Computed properties of Cu3Cd3P4 (P-43m)

This crystal was modelled from Cu3Zn3P4 (P-43m; itself a randomly generated crystal) by replacing Zn by Cd.

We optimised the atoms and lattice with plane-wave PBEsol in VASP, keeping the symmetry. For comparison we relaxed it with the machine-learned potential PET-OMAD-S.

Computing times, on virtual CPUs of a shared server
Method | k-points | One run
PBEsol (VASP) | 6×6×6 | 2.6 min on 1 CPU
TPSS (VASP) | 6×6×6 | 7 min on 2 CPUs
PET-OMAD-S | n/a | under 1 s on 1 CPU
One run is the wall time to compute the 10-atom cell from scratch, at fixed geometry with those k-points, plus any analysis of its bands, orbitals and charges, which differs between methods.

The density of states is a broadened average over interpolated bands, and can be 20% or more from the value at the Fermi level itself. The formation energy's elemental references include orthorhombic P.

data_Cu3Cd3P4
_symmetry_space_group_name_H-M 'P-43m'
_symmetry_Int_Tables_number 215
_cell_length_a 5.673
_cell_length_b 5.673
_cell_length_c 5.673
_cell_angle_alpha 90
_cell_angle_beta 90
_cell_angle_gamma 90
loop_
_atom_site_label
_atom_site_fract_x
_atom_site_fract_y
_atom_site_fract_z
P1 0.1985 0.1985 0.1985
Cu1 0 0 0.5
Cd1 0 0.5 0.5

Formation energy (eV/atom): PBEsol gives 0.120, PET-OMAD-S gives 0.126
Volume per atom (Å³): PBEsol gives 18.26, PET-OMAD-S gives 18.22
Bulk modulus (GPa): PET-OMAD-S gives 85
Density of states at E_F (states/eV per atom): PBEsol gives 0.49

It has no band gap in PBEsol, and the states at the Fermi level are mainly P p and Cu d.

At 0 K, PET-OMAD-S finds it unstable, with imaginary vibration in a supercell of 80 atoms (down to 46i cm⁻¹). In PBEsol it is unstable against its elements.